Relaxed structures from a DFT study of interstitial H at the coherent twin boundary on (111) in BN (F-43m)

They can include metastable forms and reference structures, such as a clean host or a free molecule. Learned potentials proposed many of the starting structures, and made any amorphous part.

A guest at one site (B192HN192, charge +1), relaxed in r2SCAN:
385
Lattice="7.6573 -4.4209 0 0 8.8419 0 0 0 33.382" pbc="T T T"
N 3.837 -2.207 1.549
N 6.389 -2.207 1.55
N 0.007 0.004 1.549
N 5.113 0.003 1.548
N 3.838 2.216 1.545
N 6.389 2.215 1.546
N 0.007 4.426 1.549
N 2.56 4.426 1.548
N 5.113 4.425 1.546
N 1.283 6.637 1.55
N 2.56 0.004 1.55
N 1.284 2.215 1.55
B 5.113 -2.943 2.058
B 1.283 -0.733 2.058
B 3.838 -0.734 2.06
B 6.389 -0.733 2.06
B 0.007 1.477 2.058
B 2.564 1.48 2.055
B 5.114 1.477 2.056
B 1.284 3.69 2.06
B 3.837 3.69 2.056
B 6.386 3.687 2.053
B 0.007 5.899 2.058
B 2.56 5.9 2.06
N 5.115 -2.945 3.636
N 1.28 -0.73 3.645
N 3.839 -0.734 3.636
N 6.391 -0.734 3.636
N 0.008 1.474 3.645
N 2.568 1.483 3.629
N 5.116 1.478 3.631
N 1.284 3.691 3.636
N 3.838 3.692 3.631
N 6.384 3.686 3.632
N 0.007 5.902 3.636
N 2.56 5.902 3.636
B 1.292 0.746 4.121
B 3.85 0.739 4.144
B 6.39 0.738 4.147
B 5.106 2.948 4.144
B 2.565 2.964 4.144
B 7.653 2.951 4.136
B 3.834 5.165 4.147
B 6.383 5.152 4.136
B 2.563 -1.469 4.151
B 5.116 -1.472 4.151
B 0.009 2.954 4.151
B 1.284 5.166 4.151
N 2.561 -1.46 5.722
N 5.12 -1.478 5.724
N 3.88 0.74 5.719
N 6.391 0.728 5.723
N 1.466 0.846 5.679
N 0.016 2.948 5.722
N 5.099 2.944 5.724
N 7.633 2.933 5.726
N 2.581 2.99 5.719
N 6.357 5.143 5.726
N 1.28 5.172 5.724
N 3.826 5.171 5.723
B 3.838 -2.206 6.248
B 2.652 0.007 6.237
B 5.129 -0.007 6.246
B 3.838 2.216 6.248
B 1.332 2.293 6.237
B 0.009 4.427 6.248
B 2.558 4.445 6.246
B 6.39 -2.203 6.256
B 6.346 2.167 6.253
B 7.31 4.22 6.342
B 5.05 4.412 6.253
B 1.287 6.635 6.256
H 0.86 0.496 6.397
N 6.378 -2.213 7.806
N 2.554 0.001 7.798
N 5.105 -0.006 7.808
N 7.656 -0.001 7.807
N 1.278 2.211 7.798
N 3.824 2.208 7.808
N 6.365 2.197 7.813
N 2.547 4.424 7.808
N 5.085 4.414 7.813
N 7.622 4.4 7.804
N 1.273 6.63 7.806
N 3.827 6.63 7.807
B 7.644 -2.933 8.336
B 3.831 -0.743 8.342
B 6.378 -0.736 8.343
B 2.553 1.474 8.339
B 5.093 1.46 8.346
B 7.652 1.466 8.344
B 1.272 3.689 8.342
B 3.811 3.68 8.346
B 2.552 5.891 8.343
B 5.096 5.894 8.344
B 1.282 8.086 8.336
B 6.33 3.654 8.37
N 7.652 -2.952 9.896
N 3.824 -0.74 9.905
N 6.377 -0.741 9.906
N 2.547 1.471 9.903
N 5.098 1.468 9.909
N 7.652 1.47 9.906
N 1.271 3.681 9.905
N 3.82 3.68 9.909
N 6.368 3.677 9.911
N 2.547 5.892 9.906
N 5.099 5.891 9.906
N 1.27 8.103 9.896
B 6.375 -2.213 10.437
B 2.549 -0.002 10.435
B 5.099 -0.005 10.44
B 7.652 -0.004 10.439
B 1.273 2.208 10.435
B 3.822 2.207 10.44
B 6.374 2.201 10.443
B 2.546 4.418 10.44
B 5.093 4.419 10.443
B 7.652 4.418 10.434
B 1.271 6.627 10.437
B 3.822 6.629 10.439
N 6.377 -2.214 11.987
N 2.547 -0.003 11.986
N 5.1 -0.004 11.989
N 7.653 -0.003 11.989
N 1.271 2.207 11.986
N 3.823 2.207 11.989
N 6.376 2.206 11.99
N 2.547 4.418 11.989
N 5.099 4.418 11.99
N 7.652 4.418 11.983
N 1.271 6.629 11.987
N 3.824 6.629 11.989
B 5.1 -1.477 12.517
B 7.653 -1.477 12.516
B 1.272 0.734 12.515
B 3.824 0.733 12.517
B 6.376 0.733 12.519
B 2.547 2.944 12.517
B 5.099 2.944 12.518
B 7.653 2.944 12.516
B 1.271 5.155 12.517
B 3.823 5.155 12.519
B 6.376 5.155 12.516
B 2.548 7.366 12.516
N 5.101 -1.477 14.07
N 7.653 -1.476 14.069
N 1.272 0.734 14.068
N 3.824 0.734 14.069
N 6.377 0.734 14.07
N 2.548 2.945 14.069
N 5.101 2.945 14.07
N 7.653 2.945 14.069
N 1.272 5.156 14.07
N 3.824 5.155 14.07
N 6.377 5.155 14.069
N 2.548 7.366 14.069
B 7.654 -2.95 14.596
B 3.825 -0.739 14.597
B 6.378 -0.739 14.597
B 2.548 1.471 14.596
B 5.101 1.471 14.597
B 7.654 1.471 14.597
B 1.272 3.682 14.597
B 3.825 3.682 14.597
B 6.377 3.682 14.596
B 2.549 5.893 14.597
B 5.101 5.892 14.597
B 1.273 8.103 14.596
N 7.655 -2.949 16.151
N 3.826 -0.739 16.151
N 6.378 -0.739 16.151
N 2.549 1.472 16.151
N 5.102 1.472 16.151
N 7.654 1.472 16.151
N 1.273 3.682 16.151
N 3.826 3.682 16.151
N 6.378 3.682 16.151
N 2.55 5.893 16.151
N 5.102 5.893 16.151
N 1.273 8.103 16.151
B 6.379 -2.212 16.677
B 2.55 -0.002 16.677
B 5.102 -0.002 16.677
B 7.655 -0.002 16.677
B 1.274 2.209 16.677
B 3.826 2.209 16.677
B 6.378 2.209 16.677
B 2.55 4.419 16.677
B 5.102 4.419 16.677
B 7.655 4.419 16.677
B 1.274 6.63 16.677
B 3.826 6.63 16.677
N 6.379 -2.212 18.234
N 2.551 -0.001 18.234
N 5.103 -0.001 18.234
N 7.656 -0.001 18.234
N 1.275 2.209 18.234
N 3.827 2.209 18.234
N 6.379 2.209 18.234
N 2.551 4.42 18.234
N 5.103 4.42 18.234
N 7.656 4.42 18.233
N 1.275 6.63 18.234
N 3.827 6.63 18.234
B 5.103 -1.475 18.757
B 7.656 -1.475 18.757
B 1.275 0.736 18.757
B 3.827 0.736 18.757
B 6.38 0.736 18.757
B 2.551 2.946 18.757
B 5.103 2.946 18.757
B 7.656 2.946 18.757
B 1.275 5.157 18.757
B 3.827 5.157 18.757
B 6.38 5.157 18.757
B 2.551 7.367 18.757
N 6.381 -3.685 20.316
N 2.552 -1.474 20.316
N 5.104 -1.474 20.316
N 1.276 0.736 20.316
N 3.828 0.736 20.316
N 6.381 0.736 20.316
N -0.001 2.947 20.316
N 2.552 2.947 20.316
N 5.104 2.947 20.316
N 1.276 5.157 20.316
N 3.828 5.157 20.316
N -0.001 7.368 20.316
B 5.105 -2.948 20.839
B 1.276 -0.737 20.839
B 3.828 -0.737 20.839
B 6.381 -0.737 20.839
B 0 1.473 20.839
B 2.552 1.473 20.839
B 5.105 1.473 20.839
B 1.276 3.684 20.839
B 3.828 3.684 20.839
B 6.381 3.684 20.839
B 0 5.894 20.839
B 2.552 5.894 20.839
N 5.106 -2.947 22.4
N 1.277 -0.737 22.4
N 3.829 -0.737 22.4
N 6.382 -0.737 22.4
N 0.001 1.474 22.4
N 2.553 1.474 22.4
N 5.105 1.474 22.4
N 1.277 3.684 22.4
N 3.829 3.684 22.4
N 6.382 3.684 22.4
N 0.001 5.895 22.4
N 2.553 5.895 22.4
B 3.83 -2.21 22.92
B 6.382 -2.21 22.92
B 0.001 0 22.92
B 2.553 0 22.92
B 5.106 0 22.92
B 1.277 2.211 22.92
B 3.83 2.211 22.92
B 6.382 2.211 22.92
B 0.001 4.421 22.92
B 2.553 4.421 22.92
B 5.106 4.421 22.92
B 1.277 6.632 22.92
N 3.83 -2.21 24.483
N 6.383 -2.21 24.483
N 0.002 0.001 24.483
N 2.554 0.001 24.483
N 5.107 0.001 24.483
N 1.278 2.211 24.483
N 3.83 2.211 24.483
N 6.383 2.211 24.483
N 0.002 4.422 24.483
N 2.554 4.422 24.483
N 5.107 4.422 24.483
N 1.278 6.632 24.483
B 6.383 -3.683 25.006
B 2.555 -1.473 25.006
B 5.107 -1.473 25.006
B 1.278 0.738 25.006
B 3.831 0.738 25.006
B 6.383 0.738 25.006
B 0.002 2.948 25.006
B 2.555 2.948 25.006
B 5.107 2.948 25.006
B 1.278 5.159 25.006
B 3.831 5.159 25.006
B 0.002 7.369 25.006
N 6.384 -3.683 26.584
N 2.555 -1.472 26.584
N 5.108 -1.472 26.584
N 1.279 0.738 26.584
N 3.832 0.738 26.584
N 6.384 0.738 26.584
N 0.003 2.949 26.584
N 2.555 2.949 26.584
N 5.108 2.949 26.584
N 1.279 5.159 26.584
N 3.832 5.159 26.584
N 0.003 7.37 26.584
B 3.832 -2.209 27.104
B 6.384 -2.209 27.104
B 0.003 0.002 27.104
B 2.556 0.002 27.104
B 5.108 0.002 27.104
B 1.28 2.212 27.104
B 3.832 2.212 27.104
B 6.384 2.212 27.104
B 0.003 4.423 27.104
B 2.556 4.423 27.104
B 5.108 4.423 27.104
B 1.28 6.633 27.104
N 3.833 -2.208 28.671
N 6.385 -2.208 28.671
N 0.004 0.002 28.671
N 2.557 0.002 28.671
N 5.109 0.002 28.671
N 1.28 2.213 28.671
N 3.833 2.213 28.671
N 6.385 2.213 28.671
N 0.004 4.423 28.671
N 2.557 4.423 28.671
N 5.109 4.423 28.671
N 1.28 6.634 28.671
B 5.109 -2.945 29.186
B 1.281 -0.734 29.186
B 3.833 -0.734 29.186
B 6.386 -0.734 29.186
B 0.005 1.476 29.186
B 2.557 1.476 29.186
B 5.109 1.476 29.186
B 1.281 3.687 29.186
B 3.833 3.687 29.186
B 6.386 3.687 29.186
B 0.004 5.897 29.186
B 2.557 5.897 29.186
N 5.11 -2.944 30.757
N 1.282 -0.734 30.757
N 3.834 -0.734 30.757
N 6.386 -0.734 30.757
N 0.006 1.477 30.757
N 2.558 1.477 30.757
N 5.11 1.476 30.757
N 1.281 3.687 30.757
N 3.834 3.687 30.757
N 6.387 3.687 30.757
N 0.005 5.898 30.757
N 2.558 5.898 30.757
B 6.387 -3.681 31.27
B 2.558 -1.471 31.27
B 5.111 -1.471 31.27
B 1.282 0.74 31.27
B 3.834 0.74 31.27
B 6.387 0.74 31.27
B 0.006 2.95 31.27
B 2.558 2.95 31.27
B 5.111 2.95 31.27
B 1.282 5.161 31.27
B 3.834 5.161 31.27
B 0.006 7.371 31.27
N 6.388 -3.68 32.843
N 2.559 -1.47 32.844
N 5.112 -1.47 32.844
N 1.283 0.74 32.844
N 3.835 0.74 32.843
N 6.388 0.74 32.843
N 0.007 2.951 32.844
N 2.559 2.951 32.843
N 5.112 2.951 32.842
N 1.283 5.162 32.844
N 3.835 5.161 32.843
N 0.007 7.372 32.843
B 3.836 -2.207 33.355
B 6.388 -2.207 33.355
B 0.007 0.004 33.354
B 2.559 0.003 33.355
B 5.112 0.003 33.355
B 1.283 2.214 33.355
B 3.836 2.214 33.354
B 6.388 2.214 33.353
B 0.007 4.425 33.355
B 2.559 4.425 33.355
B 5.111 4.425 33.353
B 1.283 6.636 33.355

A guest at one site (B192HN192, charge +1), relaxed in r2SCAN:
385
Lattice="7.6573 -4.4209 0 0 8.8419 0 0 0 33.382" pbc="T T T"
N 7.655 -4.411 1.539
N 3.826 -2.201 1.54
N 6.378 -2.2 1.54
N 2.55 0.01 1.54
N 5.102 0.01 1.539
N 7.654 0.01 1.539
N 1.274 2.221 1.539
N 3.826 2.221 1.539
N 6.379 2.22 1.54
N 2.55 4.431 1.539
N 5.103 4.431 1.539
N 1.274 6.641 1.54
B 5.103 -2.937 2.053
B 7.655 -2.937 2.052
B 1.274 -0.727 2.053
B 3.826 -0.727 2.053
B 6.378 -0.726 2.052
B 2.55 1.484 2.052
B 5.102 1.484 2.052
B 7.654 1.484 2.053
B 1.273 3.695 2.052
B 3.826 3.695 2.052
B 6.379 3.695 2.052
B 2.55 5.905 2.053
N 5.103 -2.935 3.627
N 7.655 -2.935 3.625
N 1.274 -0.725 3.626
N 3.826 -0.725 3.626
N 6.377 -0.724 3.624
N 2.55 1.486 3.625
N 5.102 1.486 3.625
N 7.654 1.486 3.627
N 1.273 3.697 3.624
N 3.827 3.697 3.624
N 6.38 3.697 3.625
N 2.55 5.907 3.627
B 6.38 -3.672 4.138
B 2.55 -1.461 4.138
B 5.102 -1.461 4.138
B 7.652 -1.459 4.134
B 1.273 0.749 4.136
B 3.826 0.749 4.136
B 6.377 0.75 4.137
B 2.55 2.962 4.134
B 5.104 2.961 4.134
B 7.655 2.96 4.138
B 1.273 5.171 4.138
B 3.827 5.171 4.138
N 6.381 -3.671 5.715
N 2.55 -1.458 5.718
N 5.101 -1.461 5.715
N 7.65 -1.456 5.705
N 1.273 0.752 5.712
N 3.826 0.751 5.712
N 6.375 0.751 5.714
N 2.55 2.964 5.705
N 5.106 2.964 5.706
N 7.656 2.96 5.715
N 1.273 5.172 5.713
N 3.827 5.172 5.714
B 3.826 -2.197 6.225
B 6.378 -2.197 6.224
B 0 0.012 6.225
B 2.55 0.018 6.221
B 5.1 0.012 6.225
B 7.65 0.016 6.222
B 1.265 2.233 6.208
B 3.833 2.232 6.209
B 6.378 2.224 6.224
B 2.55 4.436 6.222
B 5.105 4.436 6.224
B 1.274 6.644 6.225
N 3.824 -2.197 7.805
N 6.379 -2.198 7.801
N 0.005 0.01 7.809
N 2.551 0.031 7.815
N 5.096 0.01 7.808
N 7.648 0.018 7.797
N 1.262 2.242 7.771
N 3.836 2.239 7.774
N 6.377 2.223 7.802
N 2.55 4.436 7.799
N 5.107 4.436 7.8
N 1.276 6.644 7.805
B 2.552 1.555 8.244
B 5.106 -2.938 8.319
B 7.655 -2.933 8.314
B 1.282 -0.731 8.309
B 3.821 -0.727 8.314
B 6.376 -0.726 8.322
B 5.101 1.484 8.317
B 7.649 1.486 8.319
B 1.263 3.713 8.31
B 3.833 3.705 8.314
B 6.381 3.694 8.323
B 2.551 5.901 8.318
N 2.526 1.682 9.813
N 3.833 -0.765 9.923
N 6.372 -0.734 9.908
H 2.157 0.754 9.888
N 0.007 1.484 9.902
N 5.093 1.472 9.904
N 7.644 1.478 9.908
N 1.249 3.728 9.902
N 3.836 3.693 9.904
N 6.388 3.687 9.908
N 2.554 5.882 9.911
N 5.112 5.887 9.907
N 1.287 8.078 9.926
B 7.649 -4.416 10.448
B 6.379 -2.209 10.434
B 5.112 0.001 10.445
B 7.639 0.013 10.434
B 3.85 2.231 10.434
B 6.377 2.214 10.435
B 1.234 2.297 10.426
B 2.55 4.419 10.434
B 5.112 4.418 10.434
B 1.261 6.573 10.447
B 3.848 6.572 10.444
B 2.587 -0.388 10.591
N 6.38 -2.22 11.993
N 2.558 -0.039 12.009
N 5.106 -0.011 11.996
N 7.652 -0.009 11.995
N 1.277 2.206 11.981
N 3.823 2.194 11.986
N 6.379 2.202 11.993
N 2.551 4.406 11.994
N 5.106 4.407 11.994
N 7.656 4.412 11.993
N 1.273 6.605 12.003
N 3.832 6.604 12.003
B 5.11 -1.488 12.527
B 7.652 -1.482 12.523
B 1.261 0.729 12.516
B 3.845 0.724 12.525
B 6.383 0.728 12.526
B 2.551 2.936 12.521
B 5.106 2.936 12.523
B 7.651 2.933 12.526
B 1.271 5.133 12.53
B 3.831 5.132 12.529
B 6.376 5.148 12.525
B 2.553 7.307 12.562
N 5.104 -1.487 14.077
N 7.656 -1.486 14.075
N 1.277 0.724 14.067
N 3.828 0.723 14.072
N 6.38 0.725 14.077
N 2.551 2.933 14.073
N 5.103 2.934 14.075
N 7.656 2.935 14.075
N 1.275 5.141 14.08
N 3.828 5.141 14.08
N 6.38 5.146 14.075
N 2.552 7.346 14.087
B 7.655 -2.959 14.603
B 3.831 -0.751 14.608
B 6.381 -0.749 14.606
B 2.552 1.462 14.602
B 5.105 1.462 14.606
B 7.656 1.46 14.607
B 1.275 3.669 14.607
B 3.828 3.669 14.607
B 6.379 3.672 14.605
B 2.551 5.872 14.614
B 5.104 5.881 14.607
B 1.272 8.092 14.606
N 3.828 -0.748 16.157
N 6.38 -0.748 16.157
N -0.001 1.462 16.155
N 2.551 1.461 16.154
N 5.103 1.462 16.156
N 7.656 1.462 16.157
N 1.275 3.671 16.157
N 3.827 3.671 16.157
N 6.379 3.673 16.156
N 2.551 5.881 16.16
N 5.104 5.883 16.157
N 1.275 8.094 16.155
B 6.38 -2.221 16.685
B 2.551 -0.011 16.684
B 5.104 -0.011 16.685
B 7.656 -0.011 16.686
B 1.275 2.199 16.684
B 3.827 2.199 16.685
B 6.38 2.2 16.685
B 2.551 4.408 16.687
B 5.103 4.409 16.685
B 7.655 4.41 16.684
B 1.274 6.62 16.686
B 3.828 6.62 16.686
N 6.38 -2.22 18.237
N 2.551 -0.009 18.237
N 5.104 -0.009 18.238
N 7.656 -0.009 18.238
N 1.275 2.2 18.237
N 3.827 2.201 18.238
N 6.38 2.201 18.238
N 2.551 4.411 18.239
N 5.103 4.411 18.238
N 7.656 4.412 18.237
N 1.275 6.622 18.238
N 3.828 6.622 18.238
B 5.104 -1.483 18.765
B 7.656 -1.483 18.764
B 1.275 0.728 18.764
B 3.827 0.728 18.764
B 6.38 0.728 18.765
B 2.551 2.938 18.765
B 5.103 2.938 18.765
B 7.656 2.939 18.765
B 1.275 5.149 18.765
B 3.827 5.149 18.765
B 6.38 5.149 18.764
B 2.551 7.36 18.765
N 5.104 -1.481 20.319
N 7.656 -1.481 20.319
N 1.275 0.73 20.319
N 3.827 0.73 20.319
N 6.38 0.73 20.319
N 2.551 2.94 20.319
N 5.103 2.94 20.319
N 7.656 2.94 20.319
N 1.275 5.151 20.319
N 3.827 5.151 20.319
N 6.38 5.151 20.319
N 2.551 7.361 20.319
B 7.656 -2.954 20.844
B 3.827 -0.743 20.844
B 6.38 -0.743 20.844
B 2.551 1.467 20.844
B 5.103 1.467 20.844
B 7.656 1.467 20.844
B 1.275 3.677 20.844
B 3.827 3.677 20.844
B 6.379 3.678 20.844
B 2.551 5.888 20.844
B 5.103 5.888 20.844
B 1.275 8.099 20.844
N 7.656 -2.952 22.401
N 3.827 -0.742 22.401
N 6.379 -0.742 22.401
N 2.551 1.469 22.401
N 5.103 1.469 22.401
N 7.656 1.469 22.401
N 1.275 3.679 22.401
N 3.827 3.679 22.401
N 6.379 3.679 22.401
N 2.551 5.89 22.401
N 5.103 5.89 22.401
N 1.275 8.1 22.401
B 6.379 -2.215 22.924
B 2.551 -0.004 22.924
B 5.103 -0.004 22.924
B 7.656 -0.004 22.924
B 1.275 2.206 22.924
B 3.827 2.206 22.924
B 6.379 2.206 22.924
B 2.551 4.417 22.924
B 5.103 4.417 22.924
B 7.656 4.417 22.924
B 1.275 6.627 22.924
B 3.827 6.627 22.924
N 6.379 -2.213 24.483
N 2.551 -0.002 24.483
N 5.103 -0.002 24.483
N 7.655 -0.002 24.483
N 1.274 2.208 24.483
N 3.827 2.208 24.483
N 6.379 2.208 24.483
N 2.551 4.419 24.483
N 5.103 4.419 24.483
N 7.655 4.419 24.483
N 1.274 6.629 24.483
N 3.827 6.629 24.483
B 5.103 -1.475 25.009
B 7.655 -1.475 25.009
B 1.274 0.735 25.009
B 3.827 0.735 25.009
B 6.379 0.735 25.009
B 2.551 2.946 25.009
B 5.103 2.946 25.009
B 7.655 2.946 25.009
B 1.274 5.156 25.009
B 3.827 5.156 25.009
B 6.379 5.156 25.009
B 2.551 7.367 25.009
N 6.379 -3.684 26.582
N 2.55 -1.473 26.583
N 5.103 -1.473 26.582
N 7.655 -1.473 26.582
N 1.274 0.737 26.582
N 3.827 0.737 26.582
N 6.379 0.737 26.582
N 2.55 2.948 26.582
N 5.103 2.948 26.582
N 7.655 2.948 26.582
N 1.274 5.158 26.583
N 3.827 5.158 26.583
B 7.655 -4.42 27.105
B 3.827 -2.21 27.105
B 6.379 -2.21 27.105
B 2.55 0.001 27.105
B 5.103 0.001 27.105
B 7.655 0.001 27.105
B 1.274 2.211 27.105
B 3.827 2.211 27.105
B 6.379 2.211 27.105
B 2.55 4.422 27.105
B 5.103 4.422 27.105
B 1.274 6.632 27.105
N 7.655 -4.418 28.668
N 3.827 -2.208 28.668
N 6.379 -2.208 28.668
N 2.55 0.003 28.668
N 5.103 0.003 28.668
N 7.655 0.003 28.668
N 1.274 2.213 28.668
N 3.827 2.213 28.668
N 6.379 2.213 28.668
N 2.55 4.424 28.668
N 5.103 4.424 28.668
N 1.274 6.634 28.668
B 5.103 -2.944 29.186
B 7.655 -2.944 29.186
B 1.274 -0.734 29.186
B 3.826 -0.734 29.186
B 6.379 -0.734 29.186
B 2.55 1.477 29.186
B 5.103 1.477 29.186
B 7.655 1.477 29.186
B 1.274 3.687 29.186
B 3.827 3.687 29.186
B 6.379 3.687 29.186
B 2.55 5.898 29.186
N 5.103 -2.942 30.752
N 7.655 -2.942 30.752
N 1.274 -0.732 30.752
N 3.826 -0.732 30.752
N 6.379 -0.732 30.752
N 2.55 1.479 30.752
N 5.103 1.479 30.752
N 7.655 1.479 30.752
N 1.274 3.689 30.752
N 3.826 3.689 30.752
N 6.379 3.689 30.752
N 2.55 5.9 30.752
B 6.379 -3.678 31.268
B 2.55 -1.468 31.268
B 5.103 -1.468 31.268
B 7.655 -1.468 31.268
B 1.274 0.743 31.268
B 3.826 0.743 31.268
B 6.379 0.743 31.268
B 2.55 2.953 31.268
B 5.103 2.953 31.268
B 7.655 2.953 31.268
B 1.274 5.163 31.268
B 3.826 5.163 31.268
N 6.379 -3.677 32.836
N 2.55 -1.466 32.837
N 5.102 -1.466 32.836
N 7.655 -1.466 32.836
N 1.274 0.744 32.836
N 3.826 0.744 32.836
N 6.379 0.744 32.836
N 2.55 2.955 32.836
N 5.103 2.955 32.836
N 7.655 2.955 32.836
N 1.274 5.165 32.836
N 3.826 5.165 32.836
B 7.655 -4.413 33.351
B 3.826 -2.202 33.351
B 6.379 -2.202 33.351
B 2.55 0.008 33.351
B 5.102 0.008 33.351
B 7.655 0.008 33.351
B 1.274 2.219 33.351
B 3.826 2.219 33.351
B 6.379 2.219 33.351
B 2.55 4.429 33.351
B 5.103 4.429 33.351
B 1.274 6.639 33.351
